Relaxed structures from a DFT study of Si in place of Hf at the 180° domain wall on (100) in polar orthorhombic (Pca21) HfO2

They can include metastable forms and reference structures, such as a clean host or a free molecule. Learned potentials proposed many of the starting structures, and made any amorphous part.

The defect with the wall at one place (Hf63O128Si), relaxed in r2SCAN+rVV10:
192
Lattice="5.0433 5.0175 0 -5.0433 5.0175 0 0.0001 -0.3324 41.897" pbc="T T T"
O -1.28 3.895 0.116
O 3.764 3.895 0.116
O -3.839 6.087 0.489
O 1.205 6.087 0.489
Hf -0.202 2.428 1.145
Hf -0.202 7.446 1.145
Hf -2.684 4.751 1.477
Hf 2.359 4.75 1.477
O -1.022 5.839 2.091
O 4.021 5.839 2.091
O 1.081 3.394 2.492
O 1.081 8.412 2.492
O -1.446 3.418 2.724
O -1.446 8.435 2.724
O -3.469 5.779 3.194
O 1.574 5.779 3.194
Hf -0.198 4.782 3.763
Hf -0.197 9.8 3.763
Hf 2.336 2.418 4.095
Hf 2.336 7.436 4.095
O -0.906 1.44 4.649
O -0.906 6.457 4.649
O 1.079 3.796 5.127
O 1.079 8.813 5.127
O -1.445 3.8 5.327
O 3.598 3.8 5.328
O -3.415 6.459 5.839
O 1.628 6.459 5.839
Hf -0.185 2.442 6.382
Hf -0.185 7.459 6.382
Hf -2.701 4.774 6.714
Hf 2.343 4.774 6.715
O -0.88 5.759 7.24
O 4.163 5.759 7.24
O 1.086 3.409 7.759
O 1.086 8.427 7.758
O -1.436 3.408 7.939
O -1.436 8.426 7.94
O -3.395 5.763 8.464
O 1.648 5.763 8.464
Hf -0.177 4.779 8.995
Hf 4.866 4.779 8.995
Hf 2.347 2.442 9.334
Hf 2.347 7.46 9.333
O -0.867 1.464 9.85
O -0.868 6.481 9.85
O 1.09 3.815 10.379
O 1.09 8.832 10.376
O -1.433 3.815 10.553
O 3.611 3.813 10.555
O -3.389 6.481 11.083
O 1.655 6.479 11.082
Hf -0.171 2.45 11.611
Hf -0.17 7.467 11.611
Hf -2.692 4.784 11.949
Hf 2.352 4.782 11.948
O -0.863 5.767 12.466
O 4.179 5.766 12.463
O 1.095 3.414 12.997
O 1.095 8.435 12.986
O -1.426 3.417 13.168
O -1.427 8.435 13.178
O -3.384 5.774 13.699
O 1.656 5.769 13.694
Hf -0.166 4.785 14.225
Hf 4.877 4.788 14.228
Hf 2.356 2.454 14.571
Hf 2.357 7.462 14.56
O -0.86 1.469 15.085
O -0.869 6.478 15.092
O -3.939 3.816 15.579
O 1.099 3.824 15.615
O -1.421 3.825 15.782
O 3.623 3.817 15.81
O -3.392 6.488 16.318
O 1.653 6.473 16.306
Hf -0.16 2.463 16.846
Hf -0.153 7.474 16.845
Hf -2.674 4.8 17.158
Hf 2.352 4.79 17.207
O -0.874 0.776 17.722
O -0.882 5.806 17.749
O 1.119 8.476 18.143
O 1.109 3.411 18.239
O -1.404 3.432 18.381
O -1.413 8.443 18.459
O 1.641 5.783 18.927
O -3.377 5.774 18.959
Hf -0.179 4.789 19.492
Hf 4.898 4.809 19.475
Hf 2.412 2.411 19.819
Hf 2.38 7.502 19.756
O -0.907 1.414 20.44
O -0.865 6.472 20.432
O 0.978 8.638 20.663
O 1.123 3.759 20.84
O -1.428 3.826 20.987
O 3.635 3.79 21.105
O 1.631 6.435 21.468
O -3.502 6.374 21.599
Hf -0.246 2.642 22.092
Hf 0.017 7.506 22.109
Hf 2.467 4.86 22.308
Si -2.903 5.459 22.793
O -1.323 5.872 23.014
O -1.07 0.982 23.088
O -3.696 4.033 23.19
O 1.21 3.772 23.473
O -1.245 8.56 23.745
O -1.223 3.464 23.8
O 1.118 6.43 23.923
O -3.592 6.216 24.129
Hf -0.195 0.023 24.737
Hf -0.217 5.012 24.697
Hf -2.68 2.644 24.966
Hf 2.377 2.744 25.093
O -1.075 1.547 25.712
O -1.077 6.578 25.706
O -3.945 3.98 25.956
O 1.085 4.061 26.063
O -1.445 4.009 26.329
O 3.622 4.019 26.347
O 1.477 6.589 26.639
O 1.43 1.595 26.672
Hf -0.13 7.679 27.329
Hf -0.177 2.705 27.351
Hf -2.698 5.065 27.625
Hf 2.338 5.057 27.666
O -1.325 6.402 28.334
O -1.321 1.386 28.354
O -3.787 3.604 28.623
O 1.247 3.594 28.669
O -1.255 3.848 28.935
O 3.794 3.834 28.932
O -3.74 6.051 29.276
O 1.279 6.07 29.259
Hf -2.35 2.401 29.957
Hf -2.346 7.411 29.957
Hf -4.911 4.733 30.257
Hf 0.14 4.725 30.274
O -1.511 5.816 30.905
O 3.517 5.813 30.898
O -3.639 3.381 31.271
O 1.41 3.374 31.289
O -1.106 3.394 31.537
O -1.104 8.416 31.539
O 0.931 0.747 31.982
O 0.941 5.768 31.978
Hf -2.352 4.762 32.566
Hf 2.698 4.759 32.57
Hf 0.164 2.392 32.897
Hf 0.161 7.409 32.892
O -1.621 1.405 33.462
O -1.625 6.423 33.461
O -3.624 3.765 33.916
O 1.42 3.768 33.923
O -1.101 3.771 34.144
O 3.944 3.769 34.146
O 0.894 1.407 34.627
O 0.891 6.425 34.626
Hf -2.354 2.415 35.189
Hf 2.69 2.415 35.192
Hf -4.876 4.748 35.514
Hf 0.168 4.748 35.514
O -1.629 5.753 36.062
O 3.414 5.753 36.062
O -3.618 3.393 36.55
O 1.425 3.392 36.553
O -1.097 3.396 36.771
O -1.097 8.414 36.772
O 0.899 0.74 37.231
O 0.9 5.759 37.231
Hf -2.353 4.772 37.809
Hf 2.691 4.773 37.809
Hf 0.179 2.404 38.138
Hf 0.179 7.421 38.138
O -1.587 1.409 38.699
O -1.587 6.426 38.699
O -3.616 3.768 39.163
O 1.427 3.769 39.164
O -1.099 3.794 39.403
O 3.944 3.794 39.403
O 1.01 1.344 39.795
O 1.01 6.362 39.795
Hf -2.377 2.44 40.426
Hf 2.666 2.44 40.426
Hf -4.859 4.762 40.758
Hf 0.184 4.762 40.758
O -1.218 1.105 41.399
O -1.218 6.123 41.399
O 1.262 3.295 41.776
O 1.262 8.312 41.776

The defect with the wall at one place (Hf63O128Si), relaxed in r2SCAN+rVV10:
192
Lattice="5.0433 5.0175 0 -5.0433 5.0175 0 0.0001 -0.3324 41.897" pbc="T T T"
O -1.276 3.83 0.117
O 3.767 3.83 0.117
O -3.838 6.018 0.495
O 1.206 6.019 0.495
Hf -0.2 2.361 1.141
Hf -0.2 7.378 1.141
Hf -2.681 4.682 1.475
Hf 2.363 4.681 1.475
O -1.02 5.773 2.098
O 4.023 5.773 2.098
O 1.085 3.324 2.494
O 1.085 8.342 2.494
O -1.442 3.349 2.73
O -1.442 8.367 2.73
O -3.465 5.707 3.202
O 1.579 5.707 3.202
Hf -0.191 4.71 3.764
Hf -0.191 9.727 3.764
Hf 2.344 2.345 4.097
Hf 2.344 7.363 4.097
O -0.901 1.364 4.661
O -0.901 6.381 4.661
O 1.085 3.72 5.133
O 1.086 8.737 5.133
O -1.437 3.725 5.34
O 3.606 3.725 5.339
O 1.636 6.383 5.85
O -3.407 6.383 5.85
Hf -0.176 2.365 6.387
Hf -0.176 7.382 6.387
Hf -2.691 4.698 6.721
Hf 2.352 4.698 6.721
O -0.871 5.684 7.256
O 4.171 5.684 7.256
O 1.097 3.332 7.769
O 1.097 8.35 7.768
O -1.426 3.331 7.957
O -1.426 8.348 7.956
O -3.386 5.685 8.479
O 1.657 5.685 8.479
Hf -0.165 4.699 9.005
Hf -0.164 9.716 9.005
Hf 2.359 2.361 9.344
Hf 2.36 7.379 9.344
O -0.857 1.379 9.87
O -0.859 6.396 9.87
O 1.103 3.73 10.392
O 1.103 8.748 10.391
O -1.418 3.729 10.578
O 3.625 3.73 10.575
O -3.378 6.395 11.101
O 1.666 6.394 11.1
Hf -0.156 2.364 11.626
Hf -0.156 7.382 11.625
Hf -2.677 4.699 11.964
Hf 2.365 4.698 11.962
O -0.851 5.684 12.492
O 4.187 5.687 12.492
O 1.11 3.331 13.011
O 1.111 8.348 13.005
O -1.41 3.336 13.207
O -1.412 8.348 13.199
O -3.376 5.689 13.716
O 1.666 5.685 13.716
Hf -0.147 4.699 14.248
Hf -0.149 9.716 14.245
Hf 2.37 2.361 14.582
Hf 2.374 7.373 14.585
O -0.852 1.367 15.126
O -0.868 6.378 15.125
O 1.117 3.725 15.624
O 1.123 8.745 15.607
O -1.399 3.713 15.85
O 3.644 3.729 15.826
O -3.387 6.387 16.335
O 1.652 6.379 16.322
Hf -0.137 2.364 16.886
Hf -0.142 7.384 16.872
Hf -2.659 4.705 17.197
Hf 2.37 4.699 17.198
O -0.874 5.717 17.782
O 4.144 5.735 17.786
O 1.126 3.348 18.233
O 1.137 8.371 18.184
O -1.381 3.374 18.535
O -1.401 8.363 18.461
O -3.431 5.701 18.921
O 1.638 5.7 18.924
Hf 4.893 4.73 19.524
Hf -0.132 4.744 19.553
Hf 2.374 2.321 19.79
Hf 2.367 7.38 19.815
O -0.94 6.374 20.424
O -0.962 1.337 20.548
O 0.96 8.512 20.715
O 1.018 3.517 20.846
O 3.599 3.692 21.048
O -1.593 3.918 21.249
O 1.441 6.193 21.383
O -3.505 6.029 21.498
Hf -0.042 7.346 22.157
Hf 2.522 4.813 22.254
Si -2.522 4.905 22.254
Hf 0.04 2.33 22.351
O -1.537 6.026 23.01
O 3.601 6.193 23.126
O -3.452 3.919 23.259
O 1.442 3.692 23.459
O -1.022 8.535 23.661
O -0.962 3.493 23.794
O 0.959 6.356 23.96
O 0.938 1.355 24.083
Hf -2.37 2.362 24.694
Hf -2.378 7.339 24.719
Hf -4.914 4.744 24.954
Hf 0.146 4.732 24.983
O -1.615 5.7 25.587
O 3.403 5.7 25.584
O 1.398 3.346 26.046
O 1.378 8.392 25.973
O -1.141 3.353 26.325
O -1.13 8.365 26.276
O 0.871 0.699 26.725
O 0.897 5.735 26.721
Hf -2.388 4.705 27.312
Hf 2.67 4.698 27.31
Hf 0.138 2.366 27.637
Hf 0.134 7.38 27.623
O -1.658 6.384 28.174
O 3.389 6.377 28.187
O -3.648 3.712 28.658
O 1.396 3.727 28.682
O -1.127 3.725 28.904
O 3.922 3.723 28.887
O 0.866 1.358 29.383
O 0.85 6.382 29.382
Hf -2.378 2.353 29.924
Hf -2.374 7.376 29.927
Hf -4.899 4.698 30.261
Hf 0.146 4.696 30.264
O -1.668 5.689 30.796
O 3.376 5.685 30.795
O 1.408 3.329 31.31
O 1.406 8.352 31.302
O -1.115 3.331 31.508
O -1.114 8.348 31.503
O 0.85 0.666 32.016
O 0.856 5.686 32.016
Hf -2.37 4.699 32.547
Hf 2.675 4.697 32.549
Hf 0.153 2.361 32.886
Hf 0.153 7.377 32.885
O -1.664 6.389 33.414
O 3.379 6.388 33.416
O -3.629 3.726 33.93
O 1.414 3.728 33.933
O -1.108 3.726 34.127
O 3.936 3.725 34.125
O 0.864 1.373 34.635
O 0.862 6.391 34.635
Hf -2.363 2.361 35.171
Hf -2.362 7.378 35.172
Hf -4.878 4.695 35.504
Hf 0.165 4.695 35.505
O -1.645 5.695 36.044
O 3.398 5.694 36.044
O -3.617 3.335 36.551
O 1.426 3.334 36.552
O -1.097 3.34 36.761
O -1.096 8.357 36.76
O 0.891 0.678 37.232
O 0.891 5.696 37.231
Hf -2.355 4.714 37.796
Hf 2.689 4.714 37.796
Hf 0.18 2.349 38.129
Hf 0.18 7.367 38.129
O -1.589 1.351 38.692
O -1.589 6.369 38.692
O -3.612 3.71 39.162
O 1.431 3.71 39.162
O -1.096 3.735 39.399
O 3.947 3.735 39.399
O 1.009 1.286 39.796
O 1.009 6.304 39.796
Hf -2.373 2.378 40.418
Hf 2.67 2.378 40.418
Hf -4.855 4.699 40.752
Hf 0.188 4.699 40.752
O -1.217 1.041 41.399
O -1.217 6.058 41.399
O 1.265 3.229 41.776
O 1.265 8.247 41.776
